Relaxed structures from a DFT study of MoO2Cl2 adsorbed on bare θ-TaN(0001), ending in Ta

They can include metastable forms and reference structures, such as a clean host or a free molecule. Learned potentials proposed many of the starting structures, and made any amorphous part.

A slab (Cl2MoN36O2Ta48), relaxed in r2SCAN+rVV10 with the first 36 atoms held:
89
Lattice="10.1499 0 0 -5.0749 8.79 0 0 0 30" pbc="T T F"
Ta 0 0 5
Ta 5.075 0 5
Ta 2.537 1.465 5
Ta 7.612 1.465 5
Ta 0 2.93 5
Ta 5.075 2.93 5
Ta -2.537 4.395 5
Ta 2.537 4.395 5
Ta 0 5.86 5
Ta 5.075 5.86 5
Ta -2.537 7.325 5
Ta 2.537 7.325 5
N 3.383 0 6.44
N 8.458 0 6.44
N 0.846 1.465 6.44
N 5.921 1.465 6.44
N -1.692 2.93 6.44
N 3.383 2.93 6.44
N 0.846 4.395 6.44
N 5.921 4.395 6.44
N -1.692 5.86 6.44
N 3.383 5.86 6.44
N -4.229 7.325 6.44
N 0.846 7.325 6.44
Ta 0 0 7.88
Ta 5.075 0 7.88
Ta 2.537 1.465 7.88
Ta 7.612 1.465 7.88
Ta 0 2.93 7.88
Ta 5.075 2.93 7.88
Ta -2.537 4.395 7.88
Ta 2.537 4.395 7.88
Ta 0 5.86 7.88
Ta 5.075 5.86 7.88
Ta -2.537 7.325 7.88
Ta 2.537 7.325 7.88
N 3.384 0 9.324
N 0.843 1.466 9.323
N 5.918 1.462 9.324
N -1.692 2.929 9.325
N 3.384 2.929 9.322
N 0.844 4.395 9.328
N 5.919 4.396 9.325
N -1.692 5.86 9.327
N 3.388 5.86 9.324
N 0.845 7.323 9.328
N 5.918 7.324 9.328
N 3.384 8.787 9.322
Ta 5.077 0 10.772
Ta 10.148 0 10.77
Ta 2.535 1.464 10.762
Ta 7.611 1.463 10.764
Ta -0.002 2.928 10.771
Ta 5.078 2.928 10.767
Ta 2.538 4.394 10.764
Ta 7.61 4.395 10.765
Ta 0 5.86 10.776
Ta 5.075 5.861 10.779
Ta -2.541 7.329 10.764
Ta 2.538 7.321 10.766
N 3.402 0.013 12.176
N 0.839 1.477 12.188
N 5.917 1.45 12.191
N -1.677 2.91 12.172
N 3.384 2.925 12.168
N 0.843 4.388 12.193
N 5.912 4.393 12.194
N -1.702 5.869 12.171
N 3.389 5.854 12.185
N 0.842 7.325 12.197
N 5.902 7.336 12.206
N 3.375 8.787 12.176
Ta -0.036 0.075 13.649
Ta 7.576 1.382 13.631
Ta 2.525 1.548 13.62
Ta 5.07 2.89 13.645
Ta 2.595 4.407 13.623
Ta 7.611 4.365 13.628
Ta 2.554 7.309 13.624
Ta -2.558 7.379 13.613
Ta -0.033 2.974 13.692
Ta -0.02 5.842 13.67
Ta 5.079 5.823 13.693
Ta -0.058 8.729 13.694
O -0.865 7.357 15.043
O -0.775 4.257 15.093
Cl 5.871 7.404 15.574
Mo -1.995 5.758 15.681
Cl 7.174 4.719 17.487

A slab (Cl2MoN36O2Ta48), relaxed in r2SCAN+rVV10 with the first 36 atoms held:
89
Lattice="10.1499 0 0 -5.0749 8.79 0 0 0 30" pbc="T T F"
Ta 0 0 5
Ta 5.075 0 5
Ta 2.537 1.465 5
Ta 7.612 1.465 5
Ta 0 2.93 5
Ta 5.075 2.93 5
Ta -2.537 4.395 5
Ta 2.537 4.395 5
Ta 0 5.86 5
Ta 5.075 5.86 5
Ta -2.537 7.325 5
Ta 2.537 7.325 5
N 3.383 0 6.44
N 8.458 0 6.44
N 0.846 1.465 6.44
N 5.921 1.465 6.44
N -1.692 2.93 6.44
N 3.383 2.93 6.44
N 0.846 4.395 6.44
N 5.921 4.395 6.44
N -1.692 5.86 6.44
N 3.383 5.86 6.44
N -4.229 7.325 6.44
N 0.846 7.325 6.44
Ta 0 0 7.88
Ta 5.075 0 7.88
Ta 2.537 1.465 7.88
Ta 7.612 1.465 7.88
Ta 0 2.93 7.88
Ta 5.075 2.93 7.88
Ta -2.537 4.395 7.88
Ta 2.537 4.395 7.88
Ta 0 5.86 7.88
Ta 5.075 5.86 7.88
Ta -2.537 7.325 7.88
Ta 2.537 7.325 7.88
N 0.844 1.464 9.326
N 5.923 1.461 9.321
N -1.69 2.928 9.321
N 3.379 2.931 9.326
N 0.848 4.394 9.329
N 5.92 4.396 9.318
N -1.693 5.863 9.324
N 3.379 5.855 9.327
N -4.228 7.326 9.324
N 0.845 7.324 9.321
N -1.692 8.788 9.325
N 3.384 8.789 9.323
Ta 2.531 1.466 10.766
Ta 7.617 1.46 10.764
Ta -0.002 2.93 10.774
Ta 5.077 2.932 10.751
Ta -2.537 4.399 10.76
Ta 2.536 4.389 10.788
Ta 0.001 5.86 10.769
Ta 5.072 5.862 10.764
Ta -2.537 7.328 10.772
Ta 2.536 7.318 10.768
Ta 0.005 8.785 10.763
Ta 5.075 8.789 10.773
N 5.935 4.435 12.146
N 5.938 1.437 12.173
N 0.81 1.472 12.191
N 3.379 2.936 12.207
N 8.453 2.929 12.183
N 0.847 4.392 12.206
N 3.383 5.843 12.203
N -1.69 5.867 12.186
N 0.85 7.313 12.182
N 5.921 7.315 12.193
N -1.675 8.782 12.194
N 3.372 8.779 12.181
Ta 2.483 1.454 13.614
Ta 5.15 2.973 13.578
Ta -2.483 4.429 13.63
Ta 0.018 5.842 13.637
Ta 5.122 5.873 13.638
Ta 2.541 7.294 13.634
Ta 0.016 8.761 13.65
Ta 7.572 1.461 13.662
Ta -0.076 2.964 13.65
Ta -2.514 7.34 13.685
Ta 4.987 8.703 13.652
Ta 2.574 4.374 13.779
O 3.433 0.082 14.933
O 5.845 1.464 14.92
Cl 0.682 1.415 15.468
Mo 3.898 2.232 15.57
Cl 2.693 4.087 16.347

A slab (Cl2MoN36O2Ta48), relaxed in rev-vdW-DF2 with the first 36 atoms held:
89
Lattice="10.1844 0 0 -5.0922 8.8199 0 0 0 30.102" pbc="T T F"
Ta 0 0 5.017
Ta 5.092 0 5.017
Ta 2.546 1.47 5.017
Ta 7.638 1.47 5.017
Ta 0 2.94 5.017
Ta 5.092 2.94 5.017
Ta -2.546 4.41 5.017
Ta 2.546 4.41 5.017
Ta 0 5.88 5.017
Ta 5.092 5.88 5.017
Ta -2.546 7.35 5.017
Ta 2.546 7.35 5.017
N 3.394 0 6.462
N 8.487 0 6.462
N 0.849 1.47 6.462
N 5.941 1.47 6.462
N -1.698 2.94 6.462
N 3.395 2.94 6.462
N 0.849 4.41 6.462
N 5.941 4.41 6.462
N -1.698 5.88 6.462
N 3.394 5.88 6.462
N -4.243 7.35 6.462
N 0.849 7.35 6.462
Ta 0 0 7.907
Ta 5.092 0 7.907
Ta 2.546 1.47 7.907
Ta 7.638 1.47 7.907
Ta 0 2.94 7.907
Ta 5.092 2.94 7.907
Ta -2.546 4.41 7.907
Ta 2.546 4.41 7.907
Ta 0 5.88 7.907
Ta 5.092 5.88 7.907
Ta -2.546 7.35 7.907
Ta 2.546 7.35 7.907
N 8.483 0.005 9.356
N 0.845 1.475 9.357
N 5.943 1.469 9.356
N -1.698 2.94 9.366
N 3.397 2.939 9.351
N 0.847 4.407 9.356
N 5.943 4.41 9.357
N -1.699 5.877 9.357
N 3.399 5.879 9.353
N -4.243 7.35 9.352
N 0.847 7.347 9.351
N -1.699 8.816 9.353
Ta -0.005 0.007 10.799
Ta 2.543 1.468 10.797
Ta 7.638 1.473 10.822
Ta -0.004 2.941 10.822
Ta 5.096 2.936 10.802
Ta -2.548 4.413 10.814
Ta 2.55 4.408 10.797
Ta 0.001 5.874 10.802
Ta 5.097 5.879 10.802
Ta -2.547 7.346 10.802
Ta 2.549 7.351 10.795
Ta 0 8.815 10.797
N 3.393 0 12.214
N 8.483 -0.001 12.22
N 0.85 1.474 12.221
N 5.935 1.457 12.226
N 3.397 2.933 12.216
N 0.862 4.409 12.226
N 5.918 4.403 12.233
N -1.682 5.896 12.233
N 3.395 5.881 12.213
N 0.853 7.343 12.215
N -4.25 7.361 12.225
N -1.695 2.935 12.3
Ta 5.088 0.005 13.669
Ta 2.579 1.459 13.672
Ta 5.037 2.897 13.677
Ta 2.542 4.416 13.668
Ta 7.638 4.407 13.682
Ta 0.06 5.908 13.675
Ta 5.052 5.931 13.694
Ta 2.538 7.315 13.668
Ta -2.572 7.409 13.693
Ta -5.067 8.778 13.655
Ta 7.617 1.393 13.814
Ta 0.074 2.926 13.814
Cl 5.793 4.351 15.602
Cl -1.575 5.977 15.599
O 7.568 1.478 15.84
O 0.018 3.008 15.845
Mo 8.372 3.132 15.81

A slab (Cl2MoN36O2Ta48), relaxed in vdW-DF2 with the first 36 atoms held:
89
Lattice="10.427 0 0 -5.2135 9.03 0 0 0 30.819" pbc="T T F"
Ta 0 0 5.137
Ta 5.214 0 5.137
Ta 2.606 1.505 5.137
Ta 7.82 1.505 5.137
Ta 0 3.01 5.137
Ta 5.214 3.01 5.137
Ta -2.606 4.515 5.137
Ta 2.606 4.515 5.137
Ta 0 6.02 5.137
Ta 5.213 6.02 5.137
Ta -2.606 7.525 5.137
Ta 2.606 7.525 5.137
N 3.475 0 6.616
N 8.689 0 6.616
N 0.869 1.505 6.616
N 6.083 1.505 6.616
N -1.738 3.01 6.616
N 3.475 3.01 6.616
N 0.869 4.515 6.616
N 6.083 4.515 6.616
N -1.738 6.02 6.616
N 3.475 6.02 6.616
N -4.345 7.525 6.616
N 0.869 7.525 6.616
Ta 0 0 8.095
Ta 5.214 0 8.095
Ta 2.606 1.505 8.095
Ta 7.82 1.505 8.095
Ta 0 3.01 8.095
Ta 5.214 3.01 8.095
Ta -2.606 4.515 8.095
Ta 2.606 4.515 8.095
Ta 0 6.02 8.095
Ta 5.213 6.02 8.095
Ta -2.606 7.525 8.095
Ta 2.606 7.525 8.095
N 8.685 0.005 9.579
N 0.865 1.51 9.579
N 6.085 1.504 9.579
N -1.738 3.009 9.59
N 3.478 3.009 9.572
N 0.867 4.511 9.579
N 6.085 4.514 9.58
N -1.74 6.017 9.58
N 3.48 6.019 9.574
N -4.344 7.524 9.574
N 0.867 7.521 9.572
N -1.74 9.025 9.574
Ta -0.007 0.01 11.056
Ta 2.603 1.502 11.052
Ta 7.819 1.508 11.084
Ta -0.004 3.011 11.085
Ta 5.22 3.005 11.062
Ta -2.609 4.517 11.075
Ta 2.613 4.513 11.052
Ta 0 6.012 11.061
Ta 5.22 6.018 11.061
Ta -2.608 7.518 11.06
Ta 2.61 7.526 11.051
Ta -0.001 9.023 11.053
N 8.681 0.001 12.503
N 0.871 1.512 12.504
N 6.072 1.488 12.511
N 3.484 2.999 12.498
N 0.887 4.515 12.511
N 6.063 4.506 12.523
N -1.723 6.032 12.523
N 3.48 6.024 12.493
N 0.872 7.511 12.495
N 6.074 7.537 12.508
N -1.744 9.027 12.494
N -1.739 3.01 12.6
Ta 5.21 0.009 13.991
Ta 2.645 1.49 13.996
Ta 5.141 2.96 14.014
Ta 2.598 4.522 13.989
Ta 7.833 4.49 14.017
Ta 0.074 6.06 14.013
Ta 5.162 6.08 14.029
Ta 2.597 7.484 13.992
Ta -2.637 7.596 14.028
Ta -5.179 8.972 13.98
Ta 7.794 1.408 14.173
Ta 0.095 2.99 14.173
Cl 5.889 4.458 16.018
Cl -1.596 6.158 16.018
O 7.763 1.512 16.218
O 0.016 3.068 16.223
Mo 8.578 3.197 16.21

A slab (Cl2MoN36O2Ta48), relaxed in rev-vdW-DF2 with the first 36 atoms held:
89
Lattice="10.1844 0 0 -5.0922 8.8199 0 0 0 30.102" pbc="T T F"
Ta 0 0 5.017
Ta 5.092 0 5.017
Ta 2.546 1.47 5.017
Ta 7.638 1.47 5.017
Ta 0 2.94 5.017
Ta 5.092 2.94 5.017
Ta -2.546 4.41 5.017
Ta 2.546 4.41 5.017
Ta 0 5.88 5.017
Ta 5.092 5.88 5.017
Ta -2.546 7.35 5.017
Ta 2.546 7.35 5.017
N 3.394 0 6.462
N 8.487 0 6.462
N 0.849 1.47 6.462
N 5.941 1.47 6.462
N -1.698 2.94 6.462
N 3.395 2.94 6.462
N 0.849 4.41 6.462
N 5.941 4.41 6.462
N -1.698 5.88 6.462
N 3.394 5.88 6.462
N -4.243 7.35 6.462
N 0.849 7.35 6.462
Ta 0 0 7.907
Ta 5.092 0 7.907
Ta 2.546 1.47 7.907
Ta 7.638 1.47 7.907
Ta 0 2.94 7.907
Ta 5.092 2.94 7.907
Ta -2.546 4.41 7.907
Ta 2.546 4.41 7.907
Ta 0 5.88 7.907
Ta 5.092 5.88 7.907
Ta -2.546 7.35 7.907
Ta 2.546 7.35 7.907
N 8.484 -0.001 9.353
N 0.847 1.472 9.352
N 5.941 1.468 9.355
N -1.698 2.94 9.353
N 3.395 2.941 9.353
N 0.849 4.412 9.356
N 5.941 4.41 9.353
N -1.695 5.88 9.356
N 3.395 5.881 9.353
N 0.848 7.344 9.356
N -4.242 7.35 9.353
N -1.7 8.817 9.352
Ta 10.18 0.004 10.803
Ta 2.54 1.473 10.801
Ta 7.635 1.467 10.805
Ta 0.001 2.943 10.8
Ta 5.091 2.937 10.805
Ta -2.542 4.416 10.801
Ta 2.55 4.41 10.807
Ta 0.002 5.875 10.817
Ta 5.094 5.884 10.8
Ta -2.548 7.349 10.807
Ta 2.549 7.346 10.805
Ta -0.004 8.811 10.794
N 3.363 0.013 12.207
N 0.85 1.478 12.229
N 5.935 1.467 12.226
N 3.379 2.93 12.224
N -1.688 2.962 12.216
N 0.857 4.406 12.24
N 5.95 4.422 12.218
N 3.406 5.885 12.232
N 0.863 7.324 12.227
N 5.936 7.35 12.223
N 3.396 8.805 12.223
N -1.703 5.868 12.263
Ta 5.06 0.007 13.645
Ta 2.555 1.46 13.699
Ta 7.657 1.477 13.713
Ta 0.014 2.928 13.692
Ta 5.074 2.916 13.706
Ta 2.51 4.411 13.678
Ta 7.62 4.375 13.689
Ta 5.07 5.847 13.699
Ta 0.027 5.881 13.727
Ta -2.591 7.395 13.689
Ta 2.611 7.366 13.7
Ta -5.048 8.791 13.677
O -1.646 2.925 14.888
O 5.907 4.4 14.894
Cl -1.765 5.91 15.533
Mo 5.905 1.261 15.634
Cl 0.971 7.456 15.6

A slab (Cl2MoN36O2Ta48), relaxed in vdW-DF2 with the first 36 atoms held:
89
Lattice="10.427 0 0 -5.2135 9.03 0 0 0 30.819" pbc="T T F"
Ta 0 0 5.137
Ta 5.214 0 5.137
Ta 2.606 1.505 5.137
Ta 7.82 1.505 5.137
Ta 0 3.01 5.137
Ta 5.214 3.01 5.137
Ta -2.606 4.515 5.137
Ta 2.606 4.515 5.137
Ta 0 6.02 5.137
Ta 5.213 6.02 5.137
Ta -2.606 7.525 5.137
Ta 2.606 7.525 5.137
N 3.475 0 6.616
N 8.689 0 6.616
N 0.869 1.505 6.616
N 6.083 1.505 6.616
N -1.738 3.01 6.616
N 3.475 3.01 6.616
N 0.869 4.515 6.616
N 6.083 4.515 6.616
N -1.738 6.02 6.616
N 3.475 6.02 6.616
N -4.345 7.525 6.616
N 0.869 7.525 6.616
Ta 0 0 8.095
Ta 5.214 0 8.095
Ta 2.606 1.505 8.095
Ta 7.82 1.505 8.095
Ta 0 3.01 8.095
Ta 5.214 3.01 8.095
Ta -2.606 4.515 8.095
Ta 2.606 4.515 8.095
Ta 0 6.02 8.095
Ta 5.213 6.02 8.095
Ta -2.606 7.525 8.095
Ta 2.606 7.525 8.095
N 8.685 0.001 9.576
N 0.868 1.507 9.575
N 6.082 1.502 9.58
N 3.475 3.009 9.575
N 8.687 3.008 9.577
N 0.868 4.516 9.577
N 6.084 4.515 9.573
N -1.735 6.019 9.579
N 3.476 6.021 9.573
N -4.342 7.526 9.575
N 0.866 7.52 9.58
N -1.739 9.027 9.576
Ta 10.421 0.005 11.059
Ta 2.601 1.508 11.061
Ta 7.812 1.499 11.073
Ta -0.002 3.012 11.058
Ta 5.213 3.007 11.06
Ta -2.601 4.519 11.058
Ta 2.612 4.515 11.06
Ta 0.002 6.014 11.075
Ta 5.22 6.026 11.051
Ta -2.606 7.525 11.068
Ta 2.608 7.522 11.062
Ta -0.004 9.02 11.058
N 3.446 0.016 12.504
N 0.868 1.516 12.514
N 6.071 1.499 12.528
N -1.738 3.027 12.511
N 3.456 2.998 12.502
N 0.878 4.506 12.522
N 6.104 4.535 12.492
N 3.494 6.029 12.504
N -4.345 7.534 12.505
N 0.883 7.491 12.519
N 3.469 9.012 12.51
N -1.741 6.002 12.552
Ta 2.607 1.496 14.036
Ta 0.008 2.986 14.024
Ta 5.183 3.018 14.032
Ta 2.566 4.514 13.995
Ta 7.802 4.484 14.016
Ta 5.185 6.004 14.017
Ta 2.702 7.534 14.02
Ta -2.655 7.583 14.029
Ta -5.171 9.003 14.003
Ta -0.022 9.023 13.996
Ta 7.806 1.509 14.081
Ta 0.03 5.993 14.061
O -1.685 2.999 15.229
O 6.043 4.547 15.218
Cl -1.829 6.061 15.941
Mo 5.823 1.434 16.006
Cl 1.038 7.487 15.965
